Relaxed structures: ScHf3Zr2

One point defect at a time was put into ScHf3Zr2: Zr-on-Sc antisite; Zr vacancy. The perfect cell has 48 atoms. Its lattice was held, and the atoms relaxed.

ScHf3Zr2 (P-62m), relaxed in PBEsol:
{"group": "P-62m", "cell": {"a": 5.51, "c": 5.027}, "sites": [["Hf", "3g", 0, 0.6624, 0.5], ["Sc", "1a", 0, 0, 0], ["Zr", "2c", "1/3", "2/3", 0]]}

ScHf3Zr2 (P-62m), relaxed in r2SCAN+D3(BJ)-ATM:
{"group": "P-62m", "cell": {"a": 5.571, "c": 5.057}, "sites": [["Hf", "3g", 0, 0.6633, 0.5], ["Sc", "1a", 0, 0, 0], ["Zr", "2c", "1/3", "2/3", 0]]}

A neutral Zr-on-Sc antisite in ScHf3Zr2 (P-62m), 48-atom cell, relaxed in r2SCAN:
{"group": "P-62m", "cell": {"a": 11.184, "c": 10.159}, "sites": [["Hf", "6i", 0, 0.3316, 0.2498], ["Hf", "6i", 0, 0.832, 0.2502], ["Hf", "12l", 0.1682, 0.6682, 0.2499], ["Sc", "1b", 0, 0, 0.5], ["Sc", "3f", 0, 0.4998, 0], ["Sc", "3g", 0, 0.5002, 0.5], ["Zr", "1a", 0, 0, 0], ["Zr", "2c", "1/3", "2/3", 0], ["Zr", "2d", "1/3", "2/3", 0.5], ["Zr", "6j", 0.1661, 0.833, 0], ["Zr", "6k", 0.1667, 0.3337, 0.5]]}

A neutral Zr-on-Sc antisite in ScHf3Zr2 (P-62m), 48-atom cell, relaxed in PBEsol:
{"group": "P-62m", "cell": {"a": 11.02, "c": 10.053}, "sites": [["Hf", "6i", 0, 0.3312, 0.2499], ["Hf", "6i", 0, 0.8317, 0.2502], ["Hf", "12l", 0.1686, 0.6685, 0.2499], ["Sc", "1b", 0, 0, 0.5], ["Sc", "3f", 0, 0.5, 0], ["Sc", "3g", 0, 0.5003, 0.5], ["Zr", "1a", 0, 0, 0], ["Zr", "2c", "1/3", "2/3", 0], ["Zr", "2d", "1/3", "2/3", 0.5], ["Zr", "6j", 0.1663, 0.8332, 0], ["Zr", "6k", 0.1667, 0.3338, 0.5]]}

A neutral Zr-on-Sc antisite in ScHf3Zr2 (P-62m), 48-atom cell, relaxed in r2SCAN+D3(BJ)-ATM:
{"group": "P-62m", "cell": {"a": 11.142, "c": 10.115}, "sites": [["Hf", "6i", 0, 0.3316, 0.2498], ["Hf", "6i", 0, 0.832, 0.2502], ["Hf", "12l", 0.1682, 0.6681, 0.2499], ["Sc", "1b", 0, 0, 0.5], ["Sc", "3f", 0, 0.4998, 0], ["Sc", "3g", 0, 0.5003, 0.5], ["Zr", "1a", 0, 0, 0], ["Zr", "2c", "1/3", "2/3", 0], ["Zr", "2d", "1/3", "2/3", 0.5], ["Zr", "6j", 0.1662, 0.8329, 0], ["Zr", "6k", 0.1667, 0.3337, 0.5]]}

A neutral Zr vacancy in ScHf3Zr2 (P-62m), 48-atom cell, relaxed in r2SCAN:
{"group": "P-6", "cell": {"a": 11.184, "c": 10.159}, "sites": [["Hf", "6l", 0, 0.8337, 0.2492], ["Hf", "6l", 0.1673, 0.6632, 0.2506], ["Hf", "6l", 0.3346, 0.0026, 0.2511], ["Hf", "6l", 0.499, 0.335, 0.2493], ["Sc", "1e", "2/3", "1/3", 0], ["Sc", "1f", "2/3", "1/3", 0.5], ["Sc", "3j", 0.1646, 0.3372, 0], ["Sc", "3k", 0.1662, 0.8319, 0.5], ["Zr", "1a", 0, 0, 0], ["Zr", "1b", 0, 0, 0.5], ["Zr", "1d", "1/3", "2/3", 0.5], ["Zr", "3j", 0.0001, 0.4957, 0], ["Zr", "3j", 0.3339, 0.168, 0], ["Zr", "3k", 0.0018, 0.501, 0.5], ["Zr", "3k", 0.3337, 0.1674, 0.5]]}

A neutral Zr vacancy in ScHf3Zr2 (P-62m), 48-atom cell, relaxed in PBEsol:
{"group": "P-6", "cell": {"a": 11.02, "c": 10.053}, "sites": [["Hf", "6l", 0.1663, 0.166, 0.249], ["Hf", "6l", 0.1673, 0.6629, 0.2502], ["Hf", "6l", 0.3348, 0.0028, 0.251], ["Hf", "6l", 0.4986, 0.3348, 0.2494], ["Sc", "1e", "2/3", "1/3", 0], ["Sc", "1f", "2/3", "1/3", 0.5], ["Sc", "3j", 0.1655, 0.3384, 0], ["Sc", "3k", 0.166, 0.8316, 0.5], ["Zr", "1a", 0, 0, 0], ["Zr", "1b", 0, 0, 0.5], ["Zr", "1d", "1/3", "2/3", 0.5], ["Zr", "3j", 0.3339, 0.1677, 0], ["Zr", "3j", 0.4964, 0.0001, 0], ["Zr", "3k", 0.0018, 0.5011, 0.5], ["Zr", "3k", 0.3335, 0.1669, 0.5]]}

A neutral Zr vacancy in ScHf3Zr2 (P-62m), 48-atom cell, relaxed in r2SCAN+D3(BJ)-ATM:
{"group": "P-6", "cell": {"a": 11.142, "c": 10.115}, "sites": [["Hf", "6l", 0.0001, 0.8337, 0.2492], ["Hf", "6l", 0.1676, 0.6634, 0.2502], ["Hf", "6l", 0.3344, 0.0025, 0.2511], ["Hf", "6l", 0.4991, 0.335, 0.2493], ["Sc", "1e", "2/3", "1/3", 0], ["Sc", "1f", "2/3", "1/3", 0.5], ["Sc", "3j", 0.1647, 0.3377, 0], ["Sc", "3k", 0.1661, 0.8318, 0.5], ["Zr", "1a", 0, 0, 0], ["Zr", "1b", 0, 0, 0.5], ["Zr", "1d", "1/3", "2/3", 0.5], ["Zr", "3j", 0.0002, 0.4959, 0], ["Zr", "3j", 0.334, 0.168, 0], ["Zr", "3k", 0.0019, 0.5012, 0.5], ["Zr", "3k", 0.3337, 0.1673, 0.5]]}
